Relaxed structures: Pmc21 AlGaN2(100) [wurtzite (11-20)] on Pbca HfO2(010)

1 cell of AlGaN2(100) on 1 of HfO2(010), with [001] along [100]; the film is strained by −1.0% and −4.1% in the plane and +2.0% along its normal. The learned potential PET-MAD placed the film on the substrate, for up to three pairs of terminations. DFT then relaxed up to 6 Å on each side of the interface, with the rest of the substrate held and the rest of the film rigid, and the same atoms of each slab alone.

The strained slab of Pmc21 AlGaN2(100) [wurtzite (11-20)] alone (12 Al, 12 Ga and 24 N atoms), relaxed in r2SCAN+rVV10:
48
Lattice="5.037 0 0 0 5.2138 0 0 0 30.72" pbc="T T F"
N 1.756 3.019 6.527
N 4.274 4.806 6.527
Al 3.515 3.196 6.746
Al 0.997 4.629 6.745
Ga 3.624 0.429 8.123
Ga 1.105 2.183 8.123
N 1.682 0.364 8.177
N 4.201 2.247 8.177
N 1.743 3.038 9.764
Al 3.617 3.044 9.787
Al 1.098 4.781 9.786
N 4.262 4.787 9.765
N 1.673 0.368 11.377
Ga 3.611 0.416 11.369
Ga 1.094 2.196 11.369
N 4.192 2.244 11.377
N 1.745 3.046 12.973
Al 3.617 3.038 12.974
Al 1.097 4.788 12.973
N 4.262 4.78 12.974
N 1.667 0.373 14.575
Ga 3.607 0.416 14.576
Ga 1.088 2.197 14.575
N 4.186 2.239 14.576
N 1.745 3.046 16.177
Al 3.617 3.038 16.177
Al 1.097 4.788 16.177
N 4.262 4.78 16.178
N 1.667 0.373 17.779
Ga 3.607 0.416 17.779
Ga 1.088 2.197 17.779
N 4.186 2.239 17.779
N 1.74 3.049 19.374
Al 3.613 3.038 19.376
Al 1.093 4.787 19.375
N 4.258 4.777 19.375
N 1.665 0.358 20.983
Ga 3.606 0.423 20.959
Ga 1.087 2.188 20.958
N 4.184 2.253 20.982
N 1.747 3.04 22.578
Al 3.617 3.058 22.605
Al 1.097 4.766 22.605
N 4.265 4.783 22.577
Ga 3.486 0.572 23.997
Ga 0.966 2.038 23.997
N 1.681 0.343 24.177
N 4.2 2.267 24.178

The interface (12 Al, 12 Ga, 16 Hf, 24 N and 32 O atoms), relaxed in r2SCAN+rVV10:
96
Lattice="5.037 0 0 0 5.2138 0 0 0 51.2" pbc="T T F"
O 2.057 3.417 6.618
O 4.573 4.408 6.621
Hf 3.691 2.945 7.626
Hf 1.172 4.876 7.625
O 2.486 1.197 8.434
O 5.004 1.41 8.434
O 0.038 3.901 9.047
O 2.557 3.921 9.046
Hf 3.79 0.232 9.882
Hf 1.271 2.375 9.882
O 0.634 0.657 10.824
O 3.152 1.951 10.826
O 0.655 3.249 11.64
O 3.173 4.573 11.64
Hf 3.807 2.79 12.581
Hf 1.288 5.031 12.581
O 5.025 1.242 13.495
O 2.506 1.365 13.495
O 2.531 3.849 13.964
O 0.012 3.972 13.964
Hf 3.749 0.183 14.878
Hf 1.23 2.424 14.878
O 1.856 0.645 15.812
O 4.375 1.962 15.812
O 1.856 3.252 16.631
O 4.375 4.569 16.631
Hf 3.749 2.79 17.565
Hf 1.23 5.031 17.565
O 2.531 1.242 18.479
O 0.012 1.365 18.479
O 5.025 3.849 18.948
O 2.506 3.972 18.948
Hf 3.807 0.183 19.862
Hf 1.288 2.424 19.862
O 0.666 0.642 20.794
O 3.185 1.965 20.794
O 0.664 3.255 21.621
O 3.182 4.567 21.621
Hf 3.807 2.791 22.55
Hf 1.288 5.03 22.551
O 0.001 1.256 23.427
O 2.519 1.351 23.427
O 2.531 3.817 23.963
O 0.012 4.005 23.963
Hf 3.726 0.214 24.835
Hf 1.207 2.394 24.835
O 1.767 0.555 25.607
O 4.285 2.054 25.607
N 1.663 3.01 26.903
N 4.181 4.812 26.903
Ga 3.583 3.007 27.023
Ga 1.065 4.816 27.024
Al 3.617 0.415 28.521
Al 1.099 2.194 28.521
N 1.749 0.459 28.577
N 4.268 2.15 28.577
N 1.67 2.98 30.139
N 4.189 4.843 30.139
Ga 3.609 3.015 30.162
Ga 1.091 4.808 30.162
Al 3.62 0.427 31.745
Al 1.101 2.183 31.745
N 1.749 0.444 31.755
N 4.267 2.166 31.755
N 1.672 2.979 33.349
Ga 3.612 3.021 33.349
Ga 1.094 4.802 33.349
N 4.192 4.845 33.349
N 1.751 0.438 34.95
Al 3.622 0.429 34.951
Al 1.102 2.179 34.95
N 4.268 2.172 34.951
N 1.672 2.979 36.552
Ga 3.612 3.021 36.553
Ga 1.094 4.802 36.552
N 4.192 4.845 36.553
N 1.751 0.438 38.154
Al 3.622 0.429 38.154
Al 1.102 2.179 38.154
N 4.268 2.172 38.155
N 1.679 2.975 39.749
Ga 3.618 3.023 39.755
Ga 1.099 4.8 39.754
N 4.198 4.848 39.75
Al 3.622 0.433 41.336
Al 1.102 2.174 41.334
N 1.746 0.431 41.359
N 4.264 2.176 41.359
N 1.689 2.978 42.943
N 4.208 4.844 42.945
Ga 3.628 3.031 42.997
Ga 1.109 4.791 42.998
Al 3.525 0.585 44.366
Al 1.005 2.024 44.363
N 1.767 0.417 44.587
N 4.285 2.191 44.587

The strained slab of Pmc21 AlGaN2(100) [wurtzite (11-20)] alone (12 Al, 12 Ga and 24 N atoms), relaxed in r2SCAN+rVV10:
48
Lattice="5.037 0 0 0 5.2138 0 0 0 30.72" pbc="T T F"
N 1.695 2.961 6.538
N 4.213 4.864 6.538
Ga 3.505 3.166 6.701
Ga 0.987 4.658 6.701
N 1.762 0.439 8.137
Al 3.629 0.445 8.108
Al 1.11 2.166 8.108
N 4.28 2.172 8.137
N 1.675 2.967 9.739
N 4.194 4.859 9.739
Ga 3.615 3.029 9.75
Ga 1.096 4.797 9.75
N 1.753 0.441 11.342
Al 3.624 0.432 11.339
Al 1.106 2.18 11.339
N 4.271 2.171 11.343
N 1.677 2.98 12.94
Ga 3.617 3.023 12.941
Ga 1.099 4.804 12.94
N 4.197 4.846 12.941
N 1.756 0.439 14.542
Al 3.627 0.43 14.542
Al 1.107 2.181 14.542
N 4.273 2.173 14.543
N 1.677 2.98 16.143
Ga 3.617 3.023 16.144
Ga 1.099 4.804 16.143
N 4.197 4.846 16.144
N 1.756 0.439 17.745
Al 3.627 0.43 17.746
Al 1.107 2.181 17.745
N 4.273 2.173 17.746
N 1.685 2.976 19.34
Ga 3.623 3.024 19.346
Ga 1.104 4.801 19.345
N 4.203 4.849 19.341
N 1.751 0.433 20.95
Al 3.627 0.435 20.927
Al 1.107 2.175 20.926
N 4.269 2.177 20.95
N 1.694 2.979 22.534
N 4.213 4.846 22.537
Ga 3.633 3.033 22.588
Ga 1.114 4.792 22.59
Al 3.53 0.586 23.957
Al 1.01 2.025 23.954
N 1.772 0.419 24.178
N 4.29 2.192 24.178
